Relaxed structures: F-43m ZnS(100) on Amm2 BaTiO3(010)

6 cells of ZnS(100) on 4 of BaTiO3(010), with [011] along [100]; the film is strained by +4.6% and −0.2% in the plane and −2.6% along its normal. The learned potential PET-MAD placed the film on the substrate, for up to three pairs of terminations. DFT then relaxed up to 6 Å on each side of the interface, with the rest of the substrate held and the rest of the film rigid, and the same atoms of each slab alone.

The strained slab of F-43m ZnS(100) alone (42 S and 42 Zn atoms), relaxed in r2SCAN+rVV10:
84
Lattice="-7.9432 0 0 -3.9716 -11.3665 0 0 0 32" pbc="T T F"
S -5.921 -11.329 6.629
S -9.893 -7.54 6.629
S -5.921 -3.752 6.629
Zn -5.92 -9.884 8.247
Zn -9.892 -8.985 8.248
Zn -9.892 -6.095 8.247
Zn -5.92 -5.197 8.248
Zn -5.92 -2.306 8.247
Zn -1.948 -1.408 8.248
S -7.906 -9.434 9.433
S -3.935 -9.434 9.433
S -7.906 -5.646 9.433
S -3.934 -5.646 9.433
S -7.906 -1.857 9.433
S -3.935 -1.857 9.433
Zn -11.852 -11.329 10.794
Zn -7.928 -11.329 10.794
Zn -7.881 -7.54 10.794
Zn -3.957 -7.54 10.794
Zn -7.928 -3.751 10.794
Zn -3.909 -3.751 10.794
S -5.918 -11.33 12.048
S -9.89 -7.541 12.048
S -5.918 -3.752 12.048
S -9.89 -11.33 12.064
S -5.918 -7.541 12.064
S -1.947 -3.752 12.064
Zn -9.888 -9.436 13.404
Zn -5.916 -9.436 13.404
Zn -9.888 -5.647 13.404
Zn -5.916 -5.647 13.404
Zn -5.916 -1.858 13.404
Zn -1.945 -1.858 13.404
S -7.902 -9.435 14.67
S -3.931 -9.435 14.67
S -7.902 -5.646 14.67
S -3.931 -5.646 14.67
S -7.902 -1.858 14.67
S -3.931 -1.858 14.67
Zn -11.873 -11.33 16.018
Zn -7.902 -11.33 16.018
Zn -7.902 -7.542 16.018
Zn -3.93 -7.542 16.018
Zn -7.902 -3.753 16.018
Zn -3.93 -3.753 16.018
S -9.888 -11.33 17.284
S -5.916 -11.33 17.284
S -9.888 -7.541 17.284
S -5.916 -7.541 17.284
S -5.916 -3.752 17.284
S -1.945 -3.752 17.284
Zn -9.888 -9.436 18.633
Zn -5.916 -9.436 18.633
Zn -9.888 -5.647 18.633
Zn -5.916 -5.647 18.633
Zn -5.916 -1.858 18.633
Zn -1.945 -1.858 18.633
S -7.902 -9.435 19.911
S -3.931 -9.434 19.875
S -7.903 -5.645 19.875
S -3.93 -5.646 19.911
S -7.902 -1.857 19.911
S -3.931 -1.856 19.875
Zn -7.901 -11.361 21.242
Zn -11.873 -11.297 21.239
Zn -3.93 -7.572 21.242
Zn -7.902 -7.509 21.239
Zn -7.901 -3.784 21.242
Zn -3.93 -3.72 21.239
S -9.889 -11.326 22.519
S -5.915 -11.328 22.52
S -9.886 -7.539 22.52
S -5.917 -7.537 22.519
S -5.915 -3.75 22.52
S -1.946 -3.749 22.519
Zn -9.383 -9.433 23.771
Zn -6.427 -9.431 23.765
Zn -5.411 -5.644 23.771
Zn -2.455 -5.642 23.765
Zn -6.427 -1.853 23.765
Zn -1.44 -1.855 23.771
S -7.901 -9.44 25.351
S -3.93 -5.651 25.351
S -7.901 -1.862 25.351

The interface (28 Ba, 84 O, 42 S, 28 Ti and 42 Zn atoms), relaxed in r2SCAN+rVV10:
224
Lattice="-7.9432 0 0 -3.9716 -11.3665 0 0 0 51.2" pbc="T T F"
O -9.931 -9.949 6.782
O -5.96 -9.949 6.782
O -5.959 -4.266 6.782
O -1.988 -4.266 6.782
Ba -11.912 -11.36 7.842
Ba -7.94 -11.36 7.842
Ba -7.94 -5.677 7.842
Ba -3.968 -5.677 7.842
O -7.948 -8.352 7.939
O -3.977 -8.352 7.939
O -7.948 -2.668 7.939
O -3.977 -2.668 7.939
Ti -9.919 -8.739 8.025
Ti -5.948 -8.739 8.025
Ti -5.948 -3.055 8.025
Ti -1.976 -3.055 8.025
O -9.932 -6.934 9.326
O -5.961 -6.934 9.326
O -5.961 -1.251 9.326
O -1.989 -1.251 9.326
O -9.928 -9.854 9.445
O -5.957 -9.854 9.445
O -5.957 -4.17 9.445
O -1.985 -4.17 9.445
O -7.946 -11.302 10.775
O -3.975 -11.302 10.775
Ba -7.94 -8.512 10.825
Ba -3.969 -8.512 10.825
Ti -9.923 -5.767 10.771
Ti -5.951 -5.767 10.771
O -7.946 -5.618 10.775
O -3.975 -5.618 10.775
Ba -7.94 -2.829 10.825
Ba -3.969 -2.829 10.825
Ti -5.951 -0.084 10.771
Ti -1.98 -0.084 10.771
O -9.929 -9.854 12.235
O -5.957 -9.854 12.235
O -9.929 -7.012 12.189
O -5.957 -7.012 12.189
O -5.957 -4.17 12.235
O -1.986 -4.17 12.235
O -5.957 -1.329 12.189
O -1.986 -1.329 12.189
Ba -7.943 -11.359 13.629
Ba -3.972 -11.359 13.629
Ti -9.929 -8.584 13.629
Ti -5.957 -8.584 13.629
O -7.943 -8.447 13.629
O -3.972 -8.447 13.629
Ba -7.943 -5.676 13.629
Ba -3.972 -5.676 13.629
Ti -5.957 -2.9 13.629
Ti -1.986 -2.9 13.629
O -7.943 -2.764 13.629
O -3.972 -2.764 13.629
O -9.929 -9.854 15.023
O -5.957 -9.854 15.023
O -5.957 -4.17 15.023
O -1.986 -4.17 15.023
O -9.929 -7.012 15.069
O -5.957 -7.012 15.069
O -5.957 -1.329 15.069
O -1.986 -1.329 15.069
O -7.943 -11.289 16.463
O -3.972 -11.289 16.463
Ba -7.943 -8.517 16.463
Ba -3.972 -8.517 16.463
Ti -9.929 -5.742 16.463
Ti -5.957 -5.742 16.463
O -7.943 -5.606 16.463
O -3.972 -5.606 16.463
Ba -7.943 -2.834 16.463
Ba -3.972 -2.834 16.463
Ti -5.957 -0.059 16.463
Ti -1.986 -0.059 16.463
O -9.929 -9.854 17.903
O -5.957 -9.854 17.903
O -9.929 -7.012 17.857
O -5.957 -7.012 17.857
O -5.957 -4.17 17.903
O -1.986 -4.17 17.903
O -5.957 -1.329 17.857
O -1.986 -1.329 17.857
Ba -7.943 -11.359 19.297
Ba -3.972 -11.359 19.297
Ti -9.929 -8.584 19.297
Ti -5.957 -8.584 19.297
O -7.943 -8.447 19.297
O -3.972 -8.447 19.297
Ba -7.943 -5.676 19.297
Ba -3.972 -5.676 19.297
Ti -5.957 -2.9 19.297
Ti -1.986 -2.9 19.297
O -7.943 -2.764 19.297
O -3.972 -2.764 19.297
O -5.949 -9.862 20.656
O -9.921 -9.835 20.671
O -5.953 -4.16 20.667
O -1.982 -4.165 20.69
O -9.922 -7.006 20.764
O -5.951 -7.021 20.785
O -5.946 -1.339 20.784
O -1.973 -1.338 20.798
O -7.89 -11.292 22.142
Ba -7.952 -8.494 22.09
Ba -3.981 -8.496 22.087
Ti -2.046 -5.743 22.135
O -7.921 -5.594 22.147
O -3.927 -5.597 22.149
Ba -7.952 -2.799 22.082
Ba -3.998 -2.796 22.069
O -11.867 -11.296 22.153
Ti -6.027 -5.747 22.18
Ti -6.036 -0.074 22.201
Ti -2.067 -0.022 22.184
O -5.943 -9.756 23.364
O -5.939 -4.128 23.443
O -9.91 -9.828 23.456
O -1.975 -4.191 23.545
O -9.915 -6.932 23.618
O -5.95 -6.848 23.66
O -5.92 -1.221 23.657
O -1.959 -1.177 23.714
Ti -9.93 -8.652 24.782
Ti -5.963 -8.705 24.836
Ti -5.993 -2.988 24.819
Ti -2.058 -2.865 24.751
O -7.856 -2.681 24.833
O -3.975 -2.682 24.84
O -7.939 -8.336 24.913
O -3.953 -8.335 24.905
Ba -3.923 -5.612 25.131
Ba -8.028 -5.583 25.172
Ba -11.886 -11.362 25.412
Ba -7.972 -11.355 25.462
O -5.949 -9.994 25.986
O -9.927 -9.831 26.147
O -5.938 -4.248 26.139
O -1.934 -3.716 26.312
Zn -1.938 -2.534 27.849
Zn -5.929 -5.025 27.938
Zn -9.917 -9.404 28.088
S -3.85 -5.596 28.448
S -7.837 -1.774 28.361
S -3.989 -1.78 28.358
S -7.778 -9.357 28.529
S -4.11 -9.354 28.535
S -8.004 -5.594 28.463
Zn -7.862 -11.286 29.817
Zn -3.992 -11.283 29.819
Zn -7.901 -3.655 29.814
Zn -3.942 -3.662 29.808
Zn -7.883 -7.476 29.869
Zn -3.979 -7.472 29.865
S -9.898 -11.28 31.068
S -5.928 -11.285 31.132
S -9.903 -7.462 31.108
S -5.921 -3.669 31.085
S -1.952 -3.667 31.081
S -5.93 -7.448 31.152
Zn -9.899 -9.38 32.427
Zn -1.955 -5.58 32.446
Zn -5.927 -1.763 32.449
Zn -5.927 -9.371 32.455
Zn -5.927 -5.558 32.468
Zn -1.956 -1.792 32.47
S -7.913 -9.362 33.714
S -3.941 -9.362 33.714
S -7.913 -5.574 33.714
S -3.941 -5.574 33.714
S -7.913 -1.785 33.714
S -3.941 -1.785 33.714
Zn -7.913 -11.257 35.062
Zn -3.941 -11.257 35.062
Zn -7.913 -7.468 35.062
Zn -3.941 -7.468 35.062
Zn -7.913 -3.68 35.062
Zn -3.941 -3.68 35.062
S -9.899 -11.257 36.328
S -5.927 -11.257 36.328
S -9.899 -7.468 36.328
S -5.927 -7.468 36.328
S -5.927 -3.679 36.328
S -1.956 -3.679 36.328
Zn -9.899 -9.363 37.676
Zn -5.927 -9.363 37.676
Zn -5.927 -5.574 37.676
Zn -1.955 -5.574 37.676
Zn -5.927 -1.785 37.676
Zn -1.955 -1.785 37.676
S -7.913 -9.362 38.943
S -3.941 -9.362 38.943
S -7.913 -5.574 38.943
S -3.941 -5.574 38.943
S -7.913 -1.785 38.943
S -3.941 -1.785 38.943
Zn -7.91 -11.257 40.272
Zn -3.938 -11.257 40.292
Zn -7.91 -7.468 40.292
Zn -3.938 -7.468 40.272
Zn -7.91 -3.679 40.272
Zn -3.938 -3.679 40.292
S -9.88 -11.257 41.553
S -5.941 -11.257 41.553
S -9.913 -7.468 41.553
S -5.908 -7.468 41.553
S -5.941 -3.679 41.553
S -1.937 -3.68 41.553
Zn -9.895 -9.363 42.912
Zn -5.925 -9.363 42.913
Zn -5.924 -5.574 42.912
Zn -1.954 -5.574 42.913
Zn -5.925 -1.786 42.913
Zn -1.952 -1.785 42.912
S -3.938 -9.57 44.225
S -7.911 -9.146 44.228
S -7.91 -5.781 44.225
S -3.94 -5.357 44.228
S -3.938 -1.992 44.225
S -7.911 -1.568 44.228
Zn -7.913 -11.252 44.423
Zn -3.941 -7.464 44.423
Zn -7.913 -3.675 44.423

The strained slab of F-43m ZnS(100) alone (42 S and 42 Zn atoms), relaxed in r2SCAN+rVV10:
84
Lattice="-7.9432 0 0 -3.9716 -11.3665 0 0 0 30.24" pbc="T T F"
Zn -9.902 -9.358 7.056
Zn -5.93 -5.569 7.056
Zn -1.958 -1.78 7.056
S -7.774 -9.357 7.194
S -4.084 -9.357 7.199
S -8.056 -5.569 7.199
S -3.803 -5.568 7.194
S -7.774 -1.78 7.194
S -4.085 -1.78 7.199
Zn -7.914 -11.251 8.58
Zn -3.942 -11.253 8.58
Zn -7.913 -7.464 8.58
Zn -3.943 -7.462 8.58
Zn -7.914 -3.673 8.58
Zn -3.942 -3.675 8.58
S -5.928 -11.263 9.866
S -9.9 -11.242 9.866
S -9.9 -7.474 9.865
S -5.928 -7.453 9.867
S -5.928 -3.685 9.865
S -1.956 -3.665 9.866
Zn -9.897 -9.357 11.224
Zn -5.925 -9.359 11.205
Zn -5.925 -5.569 11.224
Zn -1.954 -5.571 11.205
Zn -5.925 -1.781 11.205
Zn -1.954 -1.78 11.224
S -7.911 -9.36 12.476
S -3.94 -9.36 12.476
S -7.911 -5.571 12.476
S -3.94 -5.571 12.476
S -7.911 -1.782 12.476
S -3.94 -1.782 12.476
Zn -7.911 -11.255 13.824
Zn -3.939 -11.255 13.824
Zn -7.911 -7.466 13.824
Zn -3.939 -7.466 13.824
Zn -7.911 -3.677 13.824
Zn -3.939 -3.677 13.824
S -9.897 -11.254 15.09
S -5.925 -11.254 15.09
S -9.897 -7.465 15.09
S -5.925 -7.465 15.09
S -5.925 -3.676 15.09
S -1.954 -3.676 15.09
Zn -9.897 -9.36 16.438
Zn -5.925 -9.36 16.438
Zn -5.925 -5.571 16.438
Zn -1.954 -5.571 16.438
Zn -5.925 -1.782 16.438
Zn -1.954 -1.782 16.438
S -7.911 -9.36 17.704
S -3.94 -9.36 17.704
S -7.911 -5.571 17.704
S -3.94 -5.571 17.704
S -7.911 -1.782 17.704
S -3.94 -1.782 17.704
Zn -7.908 -11.254 19.033
Zn -3.937 -7.465 19.033
Zn -7.908 -3.676 19.033
Zn -3.936 -11.254 19.054
Zn -7.908 -7.465 19.054
Zn -3.936 -3.676 19.054
S -9.878 -11.255 20.315
S -5.94 -11.254 20.315
S -9.911 -7.465 20.315
S -5.907 -7.466 20.315
S -5.94 -3.676 20.315
S -1.935 -3.677 20.315
Zn -9.894 -9.36 21.673
Zn -5.923 -9.36 21.675
Zn -5.922 -5.571 21.673
Zn -1.952 -5.572 21.675
Zn -5.923 -1.783 21.675
Zn -1.95 -1.782 21.673
S -3.937 -9.567 22.987
S -7.91 -9.143 22.99
S -7.908 -5.779 22.987
S -3.938 -5.354 22.99
S -3.937 -1.99 22.987
S -7.91 -1.566 22.99
Zn -7.911 -11.25 23.185
Zn -3.939 -7.461 23.185
Zn -7.911 -3.672 23.185
